Relaxed structures from a DFT study of S substituting for Ru at the Σ5 (210)[001] symmetric tilt grain boundary in CsCl-type RuAl

They can include metastable forms and reference structures, such as a clean host or a free molecule. Learned potentials proposed many of the starting structures, and made any amorphous part.

A periodic cell (Al102Ru101S), relaxed in r2SCAN with the first 36 atoms held:
204
Lattice="8.9491 0 0 0 13.3405 0 0 0 23.1187" pbc="T T T"
Al 1.492 8.792 0.239
Al 4.475 8.792 0.239
Al 7.458 8.792 0.239
Ru 0 10.866 0.193
Ru 2.983 10.866 0.193
Ru 5.966 10.866 0.193
Al 1.492 2.019 0.323
Al 4.475 2.019 0.323
Al 7.458 2.019 0.323
Ru 0 4.009 0.529
Ru 2.983 4.009 0.529
Ru 5.966 4.009 0.529
Al 1.492 5.805 1.626
Al 4.475 5.805 1.626
Al 7.458 5.805 1.626
Al 1.492 12.457 1.63
Al 4.475 12.457 1.63
Al 7.458 12.457 1.63
Ru 0 7.885 1.984
Ru 2.983 7.885 1.984
Ru 5.966 7.885 1.984
Al 1.492 3.628 21.249
Al 4.475 3.628 21.249
Al 7.458 3.628 21.249
Ru 0 8.159 21.508
Ru 2.983 8.159 21.508
Ru 5.966 8.159 21.508
Ru 0 1.497 21.608
Ru 2.983 1.497 21.608
Ru 5.966 1.497 21.608
Al 1.492 12.789 22.153
Al 4.475 12.789 22.153
Al 7.458 12.789 22.153
Ru 1.492 6.187 22.344
Ru 4.475 6.187 22.344
Ru 7.458 6.187 22.344
Ru 0.001 1.171 2.056
Ru 2.983 1.171 2.055
Ru 5.966 1.172 2.056
Al 1.492 3.225 2.716
Al 4.474 3.225 2.716
Al 7.458 3.226 2.716
Al 1.492 9.855 2.746
Al 4.473 9.852 2.754
Al 7.46 9.852 2.754
Ru 0.001 5.177 3.471
Ru 2.983 5.177 3.471
Ru 5.966 5.178 3.472
Ru 0.001 11.795 3.459
Ru 2.983 11.795 3.459
Ru 5.966 11.795 3.46
Al 1.492 0.495 4.093
Al 4.473 0.495 4.094
Al 7.46 0.495 4.094
Al 1.492 7.204 4.066
Al 4.477 7.204 4.073
Al 7.455 7.204 4.073
Ru 0 2.497 4.708
Ru 2.983 2.496 4.708
Ru 5.967 2.495 4.708
Ru 0.009 9.164 4.744
Ru 2.975 9.164 4.744
Ru 5.966 9.165 4.743
Al 1.492 4.464 5.454
Al 4.471 4.472 5.452
Al 7.462 4.472 5.452
Al 1.492 11.116 5.517
Al 4.476 11.115 5.511
Al 7.457 11.115 5.511
Ru 0.006 6.517 6.076
Ru 2.977 6.516 6.076
Ru 5.966 6.51 6.094
Ru 0.001 13.141 6.072
Ru 2.983 13.141 6.072
Ru 5.966 13.138 6.072
Al 1.491 1.827 6.698
Al 4.475 1.823 6.698
Al 7.458 1.823 6.698
Al 4.452 8.497 6.731
Al 7.48 8.497 6.731
Al 1.491 8.501 6.784
Ru 2.988 3.803 7.441
Ru 5.966 3.814 7.44
Ru 8.944 3.804 7.441
Ru 2.998 10.425 7.53
Ru 5.966 10.397 7.545
Ru 8.935 10.426 7.529
Al 1.491 5.796 7.957
Al 4.438 5.84 8.003
Al 7.495 5.84 8.004
Al 1.492 12.476 8.032
Al 4.478 12.489 8.032
Al 7.454 12.489 8.032
Ru 0.008 1.16 8.714
Ru 2.975 1.161 8.714
Ru 5.966 1.171 8.714
Ru 5.965 7.801 8.816
Ru 0 7.817 8.962
Ru 2.982 7.816 8.96
Al 1.491 3.091 9.461
Al 4.435 3.056 9.453
Al 7.498 3.057 9.453
Al 1.493 9.827 9.58
Al 4.483 9.742 9.677
Al 7.448 9.742 9.676
Ru 5.967 5.07 9.91
Ru 0.02 5.187 10.028
Ru 2.964 5.185 10.028
Ru 5.966 11.851 10.047
Ru 2.992 11.861 10.055
Ru 8.941 11.86 10.055
S 1.492 6.963 10.482
Al 1.491 0.544 10.589
Al 4.477 0.546 10.581
Al 7.456 0.545 10.582
Ru 4.688 7.061 10.855
Ru 7.242 7.061 10.856
Ru 2.989 2.422 11.728
Ru 5.966 2.436 11.73
Ru 8.942 2.423 11.729
Al 4.484 4.489 11.81
Al 7.449 4.49 11.81
Al 1.492 4.435 11.877
Al 1.492 11.307 11.867
Al 4.48 11.324 11.887
Al 7.453 11.323 11.887
Ru 3.013 9.336 11.977
Ru 5.966 9.323 12.037
Ru 8.921 9.334 11.974
Al 1.493 7.45 12.96
Al 1.491 0.869 13.191
Al 4.475 0.862 13.187
Al 7.457 0.862 13.187
Al 4.46 7.551 13.184
Al 7.473 7.551 13.184
Ru 5.966 5.492 13.502
Ru 3 5.416 13.561
Ru 8.932 5.416 13.561
Ru 0.005 12.155 13.61
Ru 2.977 12.156 13.609
Ru 5.967 12.158 13.62
Al 1.493 10.091 14.223
Al 4.492 3.463 14.318
Al 7.44 3.462 14.317
Al 4.469 10.104 14.256
Al 7.463 10.104 14.256
Al 1.492 3.46 14.356
Ru 2.986 1.524 15.026
Ru 5.966 1.523 15.023
Ru 8.945 1.524 15.026
Ru 0.036 8.152 14.957
Ru 2.948 8.151 14.958
Ru 5.966 8.174 15.014
Al 1.492 6.126 15.6
Al 4.474 6.146 15.614
Al 7.459 6.145 15.614
Al 1.492 12.835 15.656
Al 4.473 12.829 15.657
Al 7.459 12.828 15.658
Ru 0.006 10.834 16.247
Ru 2.978 10.835 16.247
Ru 2.99 4.164 16.296
Ru 5.967 4.173 16.282
Ru 8.943 4.163 16.296
Ru 5.966 10.83 16.259
Al 1.492 8.865 16.983
Al 4.454 8.864 16.98
Al 7.479 8.864 16.98
Al 1.492 2.222 17.084
Al 4.478 2.223 17.082
Al 7.455 2.222 17.083
Ru 0 0.196 17.637
Ru 2.983 0.196 17.637
Ru 5.966 0.196 17.638
Ru 0.003 6.831 17.601
Ru 2.981 6.831 17.602
Ru 5.967 6.836 17.603
Al 1.492 4.842 18.264
Al 4.477 4.845 18.265
Al 7.457 4.845 18.265
Al 1.492 11.512 18.251
Al 4.472 11.51 18.251
Al 7.461 11.511 18.25
Ru 0.002 9.537 18.985
Ru 2.982 9.537 18.985
Ru 5.967 9.536 18.981
Ru 0 2.938 19.112
Ru 2.984 2.938 19.113
Ru 5.967 2.937 19.112
Al 1.492 7.516 19.521
Al 4.474 7.518 19.521
Al 7.459 7.518 19.521
Al 1.492 0.854 19.596
Al 4.474 0.854 19.597
Al 7.458 0.854 19.597
Ru 0.001 12.168 20.283
Ru 2.983 12.168 20.283
Ru 5.967 12.168 20.281
Ru 0 5.553 20.361
Ru 2.983 5.553 20.361
Ru 5.966 5.553 20.363
Al 1.492 10.253 21.016
Al 4.476 10.252 21.012
Al 7.457 10.252 21.012

A periodic cell (Al102Ru101S), relaxed in r2SCAN with the first 36 atoms held:
204
Lattice="8.9491 0 0 0 13.3405 0 0 0 23.1187" pbc="T T T"
Al 1.492 8.792 0.239
Al 4.475 8.792 0.239
Al 7.458 8.792 0.239
Ru 0 10.866 0.193
Ru 2.983 10.866 0.193
Ru 5.966 10.866 0.193
Al 1.492 2.019 0.323
Al 4.475 2.019 0.323
Al 7.458 2.019 0.323
Ru 0 4.009 0.529
Ru 2.983 4.009 0.529
Ru 5.966 4.009 0.529
Al 1.492 5.805 1.626
Al 4.475 5.805 1.626
Al 7.458 5.805 1.626
Al 1.492 12.457 1.63
Al 4.475 12.457 1.63
Al 7.458 12.457 1.63
Ru 0 7.885 1.984
Ru 2.983 7.885 1.984
Ru 5.966 7.885 1.984
Al 1.492 3.628 21.249
Al 4.475 3.628 21.249
Al 7.458 3.628 21.249
Ru 0 8.159 21.508
Ru 2.983 8.159 21.508
Ru 5.966 8.159 21.508
Ru 0 1.497 21.608
Ru 2.983 1.497 21.608
Ru 5.966 1.497 21.608
Al 1.492 12.789 22.153
Al 4.475 12.789 22.153
Al 7.458 12.789 22.153
Ru 1.492 6.187 22.344
Ru 4.475 6.187 22.344
Ru 7.458 6.187 22.344
Ru 0.001 1.162 2.051
Ru 2.983 1.162 2.05
Ru 5.967 1.162 2.051
Al 1.488 3.215 2.714
Al 4.475 3.212 2.711
Al 7.462 3.215 2.714
Al 1.484 9.86 2.735
Al 4.475 9.863 2.724
Al 7.466 9.86 2.734
Ru 0 5.164 3.463
Ru 2.984 5.158 3.454
Ru 5.965 5.158 3.455
Ru 0.001 11.79 3.455
Ru 2.983 11.79 3.459
Ru 5.967 11.79 3.458
Al 1.502 7.207 4.038
Al 4.475 7.198 4.048
Al 7.447 7.207 4.039
Al 1.49 0.474 4.1
Al 4.475 0.473 4.094
Al 7.46 0.474 4.1
Ru 0.001 2.462 4.7
Ru 2.987 2.465 4.699
Ru 5.963 2.465 4.698
Ru 0.001 9.154 4.732
Ru 2.982 9.171 4.707
Ru 5.968 9.172 4.707
Al 1.505 4.418 5.431
Al 4.475 4.441 5.428
Al 7.445 4.418 5.431
Al 1.492 11.1 5.514
Al 4.475 11.103 5.524
Al 7.458 11.1 5.513
Ru 0.001 6.468 6.014
Ru 2.971 6.497 6.03
Ru 5.977 6.496 6.029
Ru 0.001 13.117 6.087
Ru 2.985 13.115 6.083
Ru 5.966 13.114 6.083
Al 4.475 8.493 6.634
Al 1.482 1.799 6.696
Al 4.475 1.78 6.691
Al 7.467 1.799 6.697
Al 1.49 8.485 6.684
Al 7.459 8.484 6.682
Ru 0 3.802 7.429
Ru 2.994 3.752 7.418
Ru 5.956 3.753 7.419
Ru 2.968 10.363 7.565
Ru 5.982 10.362 7.564
Ru 8.948 10.408 7.556
Al 4.475 5.747 7.91
Al 1.539 5.758 7.912
Al 7.411 5.76 7.912
Al 1.507 12.483 8.047
Al 4.475 12.464 8.05
Al 7.443 12.484 8.047
Ru 0.001 1.161 8.733
Ru 2.981 1.167 8.732
Ru 5.969 1.167 8.731
Ru 3.097 7.766 8.728
Ru 5.852 7.767 8.728
Al 1.482 3.096 9.461
Al 4.475 3.086 9.467
Al 7.468 3.095 9.462
S 0.003 7.49 9.456
Al 1.581 9.709 9.723
Al 7.37 9.709 9.723
Al 4.475 9.754 9.721
Ru 2.999 5.196 9.92
Ru 5.952 5.197 9.919
Ru 0 5.253 9.923
Ru 0.001 11.773 10.021
Ru 2.986 11.86 10.072
Ru 5.965 11.859 10.072
Al 1.477 0.549 10.597
Al 7.472 0.548 10.597
Al 4.476 0.574 10.601
Ru 4.475 7.201 10.78
Ru 1.696 7.232 10.867
Ru 7.255 7.235 10.864
Ru 0 2.485 11.738
Ru 2.979 2.495 11.759
Ru 5.969 2.496 11.76
Al 1.486 4.584 11.78
Al 4.475 4.569 11.792
Al 7.464 4.585 11.78
Al 1.483 11.342 11.899
Al 7.467 11.342 11.899
Al 4.475 11.37 11.909
Ru 0 9.344 12.15
Ru 3.003 9.376 12.15
Ru 5.947 9.376 12.149
Al 1.484 0.902 13.195
Al 4.474 0.901 13.197
Al 7.465 0.902 13.195
Al 1.494 7.572 13.245
Al 4.475 7.552 13.205
Al 7.455 7.572 13.244
Ru 2.977 5.486 13.537
Ru 5.972 5.486 13.538
Ru 0 5.478 13.553
Ru 0 12.187 13.634
Ru 2.976 12.199 13.628
Ru 5.973 12.199 13.629
Al 1.496 3.495 14.282
Al 4.475 3.498 14.285
Al 7.454 3.495 14.282
Al 1.495 10.142 14.3
Al 7.455 10.142 14.3
Al 4.475 10.153 14.306
Ru 0 1.56 15.035
Ru 2.982 1.561 15.028
Ru 5.966 1.56 15.028
Ru 0 8.193 15.066
Ru 2.992 8.193 15.06
Ru 5.957 8.193 15.06
Al 4.475 6.146 15.621
Al 1.493 6.15 15.631
Al 7.457 6.15 15.631
Al 1.492 12.866 15.669
Al 4.475 12.865 15.664
Al 7.457 12.866 15.669
Ru 0 4.181 16.276
Ru 2.984 4.182 16.278
Ru 5.966 4.182 16.278
Ru 0 10.866 16.283
Ru 2.983 10.868 16.284
Ru 5.967 10.868 16.284
Al 1.494 8.895 17.033
Al 4.475 8.898 17.036
Al 7.456 8.895 17.033
Al 1.493 2.242 17.087
Al 4.475 2.241 17.085
Al 7.457 2.242 17.087
Ru 0 0.218 17.648
Ru 2.983 0.219 17.646
Ru 5.966 0.219 17.646
Ru 0 6.841 17.624
Ru 2.984 6.84 17.62
Ru 5.965 6.84 17.62
Al 1.491 4.849 18.261
Al 4.475 4.849 18.261
Al 7.459 4.849 18.261
Al 1.491 11.532 18.27
Al 4.475 11.533 18.27
Al 7.459 11.532 18.27
Ru 0 9.55 19.012
Ru 2.983 9.552 19.013
Ru 5.967 9.552 19.013
Ru 0 2.949 19.113
Ru 2.984 2.949 19.114
Ru 5.966 2.949 19.115
Al 1.492 7.521 19.532
Al 4.475 7.521 19.532
Al 7.457 7.521 19.532
Al 1.491 0.866 19.602
Al 4.475 0.866 19.602
Al 7.458 0.866 19.602
Ru 0 12.178 20.29
Ru 2.983 12.178 20.289
Ru 5.966 12.177 20.289
Ru 0 5.553 20.365
Ru 2.983 5.554 20.364
Ru 5.966 5.554 20.364
Al 1.491 10.26 21.029
Al 4.475 10.261 21.03
Al 7.459 10.26 21.03

A periodic cell (Al102Ru101S), relaxed in r2SCAN with the first 36 atoms held:
204
Lattice="8.9491 0 0 0 13.3405 0 0 0 23.1187" pbc="T T T"
Al 1.492 8.792 0.239
Al 4.475 8.792 0.239
Al 7.458 8.792 0.239
Ru 0 10.866 0.193
Ru 2.983 10.866 0.193
Ru 5.966 10.866 0.193
Al 1.492 2.019 0.323
Al 4.475 2.019 0.323
Al 7.458 2.019 0.323
Ru 0 4.009 0.529
Ru 2.983 4.009 0.529
Ru 5.966 4.009 0.529
Al 1.492 5.805 1.626
Al 4.475 5.805 1.626
Al 7.458 5.805 1.626
Al 1.492 12.457 1.63
Al 4.475 12.457 1.63
Al 7.458 12.457 1.63
Ru 0 7.885 1.984
Ru 2.983 7.885 1.984
Ru 5.966 7.885 1.984
Al 1.492 3.628 21.249
Al 4.475 3.628 21.249
Al 7.458 3.628 21.249
Ru 0 8.159 21.508
Ru 2.983 8.159 21.508
Ru 5.966 8.159 21.508
Ru 0 1.497 21.608
Ru 2.983 1.497 21.608
Ru 5.966 1.497 21.608
Al 1.492 12.789 22.153
Al 4.475 12.789 22.153
Al 7.458 12.789 22.153
Ru 1.492 6.187 22.344
Ru 4.475 6.187 22.344
Ru 7.458 6.187 22.344
Ru 0 1.165 2.05
Ru 2.983 1.167 2.05
Ru 5.967 1.167 2.051
Al 1.492 3.217 2.714
Al 4.475 3.218 2.712
Al 7.458 3.217 2.713
Al 1.49 9.854 2.741
Al 4.475 9.853 2.745
Al 7.46 9.854 2.741
Ru 2.982 11.795 3.446
Ru 5.968 11.794 3.446
Ru 0.001 5.165 3.466
Ru 2.983 5.165 3.465
Ru 5.967 5.165 3.465
Ru 0 11.793 3.451
Al 1.492 0.488 4.093
Al 4.475 0.49 4.087
Al 7.458 0.488 4.093
Al 1.49 7.196 4.059
Al 4.475 7.196 4.064
Al 7.459 7.196 4.059
Ru 0 2.484 4.704
Ru 2.984 2.485 4.704
Ru 5.966 2.485 4.703
Ru 0.001 9.158 4.731
Ru 2.977 9.156 4.723
Ru 5.973 9.156 4.723
Al 4.475 4.454 5.444
Al 1.486 4.45 5.45
Al 7.463 4.451 5.45
Al 1.496 11.116 5.487
Al 4.475 11.118 5.46
Al 7.454 11.116 5.487
Ru 0.001 6.499 6.062
Ru 2.973 6.493 6.056
Ru 5.976 6.494 6.056
Ru 0 13.132 6.071
Ru 2.992 13.134 6.068
Ru 5.958 13.134 6.068
Al 1.488 1.806 6.7
Al 4.475 1.809 6.704
Al 7.461 1.806 6.7
Al 1.479 8.485 6.731
Al 4.475 8.464 6.697
Al 7.471 8.485 6.731
Ru 0 3.781 7.439
Ru 2.98 3.78 7.431
Ru 5.969 3.781 7.431
Ru 0 10.439 7.495
Ru 3.019 10.412 7.47
Ru 5.93 10.412 7.47
Al 4.475 5.803 7.942
Al 1.472 5.816 7.989
Al 7.477 5.816 7.988
Al 1.523 12.465 8.016
Al 7.427 12.465 8.016
Al 4.475 12.467 8.059
Ru 0 1.128 8.728
Ru 2.974 1.141 8.726
Ru 5.975 1.14 8.727
Ru 3.011 7.757 8.822
Ru 5.938 7.758 8.823
Ru 0 7.773 8.904
Al 1.571 9.787 9.423
Al 7.379 9.787 9.422
Al 1.457 3.05 9.457
Al 4.475 3.013 9.453
Al 7.492 3.049 9.457
Al 4.475 9.736 9.621
Ru 3.012 5.081 9.91
Ru 5.939 5.081 9.91
Ru 0 5.16 9.987
Ru 0.001 11.826 10.011
Ru 2.957 11.811 10.079
Ru 5.993 11.811 10.08
Al 1.491 0.513 10.616
Al 4.475 0.509 10.59
Al 7.459 0.512 10.616
Ru 4.474 7.071 10.781
Ru 1.749 7.046 10.919
Ru 7.201 7.045 10.922
S 0 8.49 11.123
Ru 0 2.436 11.733
Ru 2.983 2.432 11.741
Ru 5.965 2.43 11.74
Al 1.5 4.496 11.796
Al 4.476 4.492 11.802
Al 7.449 4.495 11.797
Al 1.407 11.172 11.882
Al 7.543 11.172 11.882
Al 4.474 11.339 11.883
Ru 3.039 9.328 12.139
Ru 5.908 9.329 12.138
Al 1.482 0.89 13.203
Al 4.475 0.86 13.19
Al 7.466 0.89 13.203
Al 4.476 7.506 13.199
Al 1.485 7.564 13.265
Al 7.464 7.565 13.266
Ru -0.001 5.47 13.531
Ru 2.975 5.462 13.525
Ru 5.974 5.462 13.525
Ru 0 12.178 13.616
Ru 2.952 12.162 13.574
Ru 5.997 12.162 13.574
Al 1.496 3.486 14.312
Al 4.475 3.481 14.308
Al 7.454 3.486 14.313
Al 1.526 10.149 14.342
Al 4.475 10.144 14.302
Al 7.422 10.149 14.342
Ru 2.984 1.539 15.022
Ru 5.964 1.539 15.023
Ru 0 1.556 15.047
Ru 2.989 8.18 15.048
Ru 5.959 8.18 15.049
Ru 0 8.191 15.1
Al 1.5 6.128 15.627
Al 4.475 6.133 15.62
Al 7.449 6.128 15.627
Al 4.474 12.84 15.626
Al 1.5 12.843 15.658
Al 7.449 12.843 15.658
Ru 0.001 4.174 16.29
Ru 2.987 4.171 16.286
Ru 5.963 4.17 16.286
Ru 0 10.842 16.272
Ru 2.996 10.865 16.292
Ru 5.953 10.865 16.292
Al 1.521 8.893 17.046
Al 4.474 8.882 17.03
Al 7.429 8.894 17.046
Al 1.499 2.232 17.09
Al 4.474 2.229 17.083
Al 7.451 2.232 17.09
Ru 0 0.211 17.637
Ru 2.987 0.207 17.637
Ru 5.963 0.207 17.637
Ru 0 6.828 17.624
Ru 2.985 6.829 17.622
Ru 5.965 6.829 17.622
Al 1.493 4.842 18.267
Al 4.475 4.843 18.268
Al 7.457 4.842 18.267
Al 1.488 11.526 18.268
Al 4.474 11.531 18.282
Al 7.461 11.526 18.268
Ru 0 9.543 19.009
Ru 2.988 9.548 19.017
Ru 5.962 9.548 19.017
Ru 0.001 2.94 19.114
Ru 2.987 2.94 19.117
Ru 5.963 2.94 19.117
Al 1.494 7.518 19.53
Al 4.475 7.515 19.532
Al 7.455 7.519 19.531
Al 1.493 0.859 19.596
Al 4.475 0.857 19.599
Al 7.457 0.859 19.596
Ru 0 12.177 20.288
Ru 2.982 12.176 20.291
Ru 5.968 12.176 20.291
Ru 0 5.558 20.361
Ru 2.983 5.551 20.367
Ru 5.966 5.551 20.367
Al 1.489 10.26 21.028
Al 4.475 10.262 21.036
Al 7.46 10.26 21.028

A periodic cell (Al102Ru101S), relaxed in r2SCAN with the first 36 atoms held:
204
Lattice="8.9491 0 0 0 13.3405 0 0 0 23.1187" pbc="T T T"
Al 1.492 8.792 0.239
Al 4.475 8.792 0.239
Al 7.458 8.792 0.239
Ru 0 10.866 0.193
Ru 2.983 10.866 0.193
Ru 5.966 10.866 0.193
Al 1.492 2.019 0.323
Al 4.475 2.019 0.323
Al 7.458 2.019 0.323
Ru 0 4.009 0.529
Ru 2.983 4.009 0.529
Ru 5.966 4.009 0.529
Al 1.492 5.805 1.626
Al 4.475 5.805 1.626
Al 7.458 5.805 1.626
Al 1.492 12.457 1.63
Al 4.475 12.457 1.63
Al 7.458 12.457 1.63
Ru 0 7.885 1.984
Ru 2.983 7.885 1.984
Ru 5.966 7.885 1.984
Al 1.492 3.628 21.249
Al 4.475 3.628 21.249
Al 7.458 3.628 21.249
Ru 0 8.159 21.508
Ru 2.983 8.159 21.508
Ru 5.966 8.159 21.508
Ru 0 1.497 21.608
Ru 2.983 1.497 21.608
Ru 5.966 1.497 21.608
Al 1.492 12.789 22.153
Al 4.475 12.789 22.153
Al 7.458 12.789 22.153
Ru 1.492 6.187 22.344
Ru 4.475 6.187 22.344
Ru 7.458 6.187 22.344
Ru 0 1.17 2.061
Ru 2.983 1.163 2.052
Ru 5.967 1.163 2.052
Al 1.489 3.215 2.719
Al 4.475 3.214 2.713
Al 7.46 3.215 2.719
Al 1.493 9.856 2.741
Al 4.475 9.856 2.747
Al 7.457 9.856 2.741
Ru 0 5.165 3.458
Ru 2.985 5.161 3.459
Ru 5.964 5.162 3.459
Ru 0 11.791 3.461
Ru 2.983 11.791 3.462
Ru 5.967 11.791 3.462
Al 4.475 7.209 4.035
Al 1.49 0.485 4.097
Al 4.475 0.48 4.095
Al 7.46 0.485 4.097
Al 1.482 7.196 4.054
Al 7.467 7.196 4.054
Ru 0 2.481 4.72
Ru 2.984 2.474 4.703
Ru 5.966 2.474 4.704
Ru 0.001 9.161 4.728
Ru 2.978 9.161 4.73
Ru 5.972 9.161 4.73
Al 4.475 4.433 5.444
Al 1.503 4.451 5.431
Al 7.447 4.451 5.431
Al 1.491 11.098 5.523
Al 4.475 11.091 5.524
Al 7.459 11.098 5.522
Ru 2.994 6.5 6.016
Ru 5.955 6.501 6.016
Ru 0 6.479 6.066
Ru 0.001 13.12 6.076
Ru 2.984 13.113 6.077
Ru 5.965 13.113 6.077
Al 1.499 1.788 6.704
Al 4.474 1.796 6.7
Al 7.45 1.788 6.704
Al 1.48 8.478 6.714
Al 4.474 8.481 6.708
Al 7.469 8.478 6.713
Ru 0 3.785 7.422
Ru 2.969 3.769 7.439
Ru 5.981 3.768 7.438
Ru 0 10.394 7.548
Ru 2.98 10.37 7.559
Ru 5.969 10.37 7.559
Al 1.537 5.8 7.904
Al 4.475 5.804 7.904
Al 7.412 5.8 7.904
Al 4.474 12.449 8.032
Al 1.483 12.461 8.038
Al 7.467 12.462 8.037
Ru 2.985 1.124 8.723
Ru 5.965 1.124 8.723
Ru 0 1.168 8.733
Ru 2.996 7.731 8.806
Ru 5.952 7.733 8.806
Ru 0.001 7.761 8.823
Al 1.503 3.045 9.459
Al 4.475 3.012 9.459
Al 7.446 3.045 9.459
Al 1.493 9.663 9.704
Al 4.473 9.686 9.691
Al 7.458 9.662 9.704
Ru 3.049 5.117 9.908
Ru 5.901 5.119 9.909
S 0 5.838 10.038
Ru 2.981 11.81 10.041
Ru 5.969 11.808 10.039
Ru 0 11.811 10.052
Al 1.489 0.515 10.596
Al 4.475 0.514 10.599
Al 7.46 0.515 10.596
Ru 4.474 7.122 10.798
Ru 1.672 7.096 10.909
Ru 7.278 7.098 10.908
Ru 2.973 2.464 11.723
Ru 5.975 2.464 11.725
Al 1.455 4.533 11.742
Al 7.495 4.533 11.742
Ru 8.948 2.424 11.756
Al 4.474 4.52 11.81
Al 1.499 11.314 11.889
Al 4.475 11.335 11.884
Al 7.45 11.314 11.888
Ru 0 9.331 12.091
Ru 3.001 9.349 12.115
Ru 5.949 9.349 12.115
Al 1.498 0.881 13.198
Al 4.474 0.9 13.19
Al 7.45 0.881 13.199
Al 4.475 7.543 13.202
Al 1.497 7.579 13.246
Al 7.453 7.578 13.246
Ru 0 5.479 13.536
Ru 2.965 5.473 13.511
Ru 5.984 5.472 13.511
Ru 0 12.181 13.604
Ru 2.986 12.184 13.618
Ru 5.964 12.184 13.618
Al 1.488 3.486 14.278
Al 4.475 3.503 14.305
Al 7.462 3.485 14.277
Al 1.493 10.138 14.287
Al 4.474 10.136 14.284
Al 7.457 10.138 14.287
Ru 0 1.55 15.027
Ru 2.985 1.554 15.027
Ru 5.963 1.553 15.027
Ru 0 8.188 15.059
Ru 2.993 8.186 15.055
Ru 5.957 8.187 15.054
Al 1.498 6.142 15.622
Al 4.475 6.131 15.605
Al 7.452 6.142 15.622
Al 1.49 12.855 15.658
Al 4.474 12.856 15.659
Al 7.459 12.855 15.658
Ru 0 4.172 16.275
Ru 2.979 4.175 16.276
Ru 5.971 4.175 16.276
Ru 0 10.86 16.273
Ru 2.984 10.86 16.275
Ru 5.966 10.86 16.274
Al 1.494 8.892 17.029
Al 4.475 8.894 17.032
Al 7.456 8.892 17.029
Al 1.491 2.235 17.083
Al 4.475 2.237 17.085
Al 7.459 2.235 17.084
Ru 0 0.21 17.643
Ru 2.982 0.213 17.64
Ru 5.967 0.213 17.64
Ru 0.001 6.837 17.615
Ru 2.987 6.835 17.614
Ru 5.963 6.835 17.613
Al 1.49 4.848 18.26
Al 4.475 4.845 18.258
Al 7.46 4.848 18.26
Al 1.492 11.527 18.265
Al 4.475 11.529 18.265
Al 7.457 11.527 18.264
Ru 0 9.548 19.008
Ru 2.983 9.549 19.01
Ru 5.966 9.549 19.01
Ru 0.001 2.946 19.111
Ru 2.983 2.945 19.113
Ru 5.967 2.946 19.113
Al 1.492 7.518 19.527
Al 4.475 7.519 19.53
Al 7.457 7.518 19.527
Al 1.491 0.863 19.599
Al 4.475 0.863 19.598
Al 7.458 0.863 19.599
Ru 0 12.175 20.287
Ru 2.983 12.176 20.287
Ru 5.967 12.176 20.287
Ru 0 5.553 20.364
Ru 2.984 5.553 20.364
Ru 5.966 5.553 20.364
Al 1.492 10.26 21.028
Al 4.475 10.26 21.029
Al 7.458 10.26 21.028
